Relaxed surfaces of BeAsAlTe (P63mc)

Miller indices refer to the conventional cell with roughly a = 4.0 Å, c = 13.1 Å. A slab's termination, or an adsorbate's site, needn't be the most stable one. Unless it was free, the lattice is the bulk crystal's, which may come from another functional.

A (11-20) slab (12 Al, 12 As, 12 Be and 12 Te atoms), relaxed in r2SCAN:
48
Lattice="6.945 0 0 0 13.1223 0 0 0 24.2842" pbc="T T F"
As 3.301 2.281 6.888
As 3.644 8.842 6.888
Te 5.809 5.663 7.044
Te 1.136 12.224 7.044
Be 3.205 0.213 7.564
Be 3.74 6.774 7.564
Al 5.35 3.173 7.671
Al 1.595 9.734 7.671
Al 2.35 2.973 9.018
Al 4.595 9.534 9.018
Te 2.291 5.67 9.13
Be 6.92 6.497 9.091
Te 4.654 12.231 9.13
Be 0.025 13.058 9.091
As 0.021 2.181 9.158
As 6.924 8.742 9.158
As 3.46 2.203 11.091
Te 5.785 5.666 11.139
Be 3.464 6.523 11.144
As 3.485 8.764 11.091
Te 1.16 12.228 11.139
Be 3.481 13.084 11.144
Al 5.79 2.968 11.181
Al 1.155 9.529 11.181
Al 2.317 2.968 13.103
Te 2.312 5.666 13.145
Be 6.936 6.523 13.14
Al 4.628 9.529 13.103
Te 4.633 12.228 13.145
Be 0.009 13.084 13.14
As 6.933 2.203 13.193
As 0.012 8.764 13.193
As 3.493 2.181 15.126
As 3.452 8.742 15.126
Te 5.764 5.67 15.154
Be 3.448 6.497 15.193
Te 1.181 12.231 15.154
Be 3.497 13.058 15.193
Al 5.822 2.973 15.266
Al 1.123 9.534 15.266
Al 1.877 3.173 16.613
Al 5.068 9.734 16.613
Be 6.677 0.213 16.72
Be 0.268 6.774 16.72
Te 2.336 5.663 17.24
Te 4.609 12.224 17.24
As 6.774 2.281 17.396
As 0.171 8.842 17.396

A (21-30) slab (16 Al, 16 As, 16 Be and 16 Te atoms), relaxed in r2SCAN:
64
Lattice="10.6087 0 0 0 13.1223 0 0 0 24.3224" pbc="T T F"
Te 0.735 12.243 7.02
As 2.89 2.273 7.295
As 3.264 8.843 7.395
Al 1.147 9.816 7.754
Be 2.677 0.208 7.921
Te 5.317 5.643 7.933
Be 3.203 6.779 8.071
Te 7.535 12.296 8.282
Al 4.746 3.139 8.455
As 9.756 2.258 8.602
Be 9.831 0.047 8.806
As 9.87 8.774 8.879
Al 7.73 9.874 8.997
Al 1.412 2.822 9.179
Te 1.501 5.609 9.292
Be 10.007 6.672 9.383
Al 3.758 9.536 9.681
Te 3.805 12.231 9.751
Be 6.048 6.461 10.136
Be 6.093 13.054 10.139
As 6.115 2.172 10.187
As 6.029 8.715 10.205
Al 8.472 2.89 10.509
Te 8.311 5.618 10.639
Te 10.604 12.242 11.045
Al 0.031 9.561 11.171
As 2.269 2.198 11.444
Be 2.268 6.509 11.518
As 2.31 8.751 11.517
Be 2.275 13.082 11.502
Al 4.557 2.943 11.915
Te 4.553 5.649 11.953
Al 6.809 9.505 12.407
Te 6.813 12.21 12.369
As 9.057 2.19 12.805
Be 9.092 6.521 12.82
Be 9.099 13.07 12.804
As 9.097 8.76 12.878
Al 0.727 3 13.151
Te 0.762 5.68 13.277
Te 3.056 12.179 13.684
Al 2.894 9.451 13.814
As 5.337 2.154 14.118
As 5.251 8.733 14.135
Be 5.274 6.493 14.183
Be 5.318 13.022 14.187
Al 7.609 2.975 14.641
Te 7.562 5.669 14.571
Be 1.36 0.111 14.94
Te 9.865 12.17 15.03
Al 9.954 9.383 15.144
Al 3.636 3.313 15.325
As 1.497 2.213 15.444
Be 1.536 6.608 15.517
As 1.61 8.82 15.721
Al 6.62 9.7 15.867
Te 3.831 5.734 16.04
Be 8.163 0.218 16.251
Be 8.689 6.769 16.401
Te 6.05 12.204 16.39
Al 10.219 3.254 16.568
As 8.102 2.282 16.928
As 8.476 8.834 17.027
Te 0.022 5.682 17.303

A (10-10) slab (6 Al, 6 As, 6 Be and 6 Te atoms), relaxed in r2SCAN:
24
Lattice="4.0097 0 0 0 13.1223 0 0 0 23.52" pbc="T T F"
Te 0 12.331 6.947
Al 0 9.967 7.76
As 2.005 2.267 8.015
Be 2.005 0.07 8.175
As 2.005 8.774 8.329
Be 2.005 6.666 8.83
Al 0 2.704 9.258
Te 0 5.56 9.42
Te 2.005 12.232 10.575
Al 2.005 9.57 10.764
As 0 2.162 11.69
Be 0 13.052 11.748
Be 0 6.49 11.772
As 0 8.723 11.83
Al 2.005 3.009 12.756
Te 2.005 5.671 12.945
Te 0 12.122 14.1
Al 0 9.265 14.262
Be 2.005 0.105 14.69
As 2.005 2.213 15.191
Be 2.005 6.631 15.345
As 2.005 8.828 15.505
Al 0 3.405 15.76
Te 0 5.77 16.573

A (11-21) slab (12 Al, 12 As, 12 Be and 12 Te atoms), relaxed in r2SCAN with the first 18 atoms held:
48
Lattice="6.945 0 0 3.4725 13.2746 0 0 0 26.0328" pbc="T T F"
As 6.945 1.606 10.975
Al 2.315 2.38 11.094
Te 2.315 5.037 11.5
Be 6.945 5.881 11.629
As 6.945 8.091 11.966
Al 4.63 8.866 12.085
Te 4.63 11.523 12.491
Be 6.945 12.367 12.619
As 3.472 1.303 12.957
Al 5.787 2.077 13.076
Te 5.787 4.734 13.481
Be 3.472 5.578 13.61
As 3.472 7.789 13.948
Al 8.102 8.563 14.066
Te 8.102 11.22 14.472
Be 3.472 12.064 14.601
As 6.945 1 14.939
Al 2.315 1.774 15.057
Te 2.217 5.586 7.447
As 7.103 8.856 7.791
Al 1.461 3.129 8.028
Be 7.171 6.715 8.142
Te 4.568 12.145 8.402
Al 5.034 9.579 8.665
As 3.496 1.957 8.86
Al 5.948 2.747 9.055
Be 6.647 13.074 9.078
Te 5.707 5.384 9.509
Be 3.381 6.166 9.59
As 3.418 8.381 9.972
Al 8.03 9.178 10.029
Te 8.125 11.841 10.495
Be 3.52 12.668 10.598
Te 2.305 4.43 15.463
Be 6.937 5.245 15.693
As 6.964 7.49 15.957
Al 4.613 8.205 16.124
Te 4.752 10.856 16.347
Be 6.998 11.787 16.614
As 3.249 0.675 17.037
Al 5.926 1.529 17.153
Be 3.773 5.272 17.182
Al 8.608 8.345 17.541
Te 5.841 4.167 17.602
Be 3.49 11.937 18.034
As 3.666 7.234 18.134
Te 8.298 10.791 18.47
As 0.918 0.61 18.57
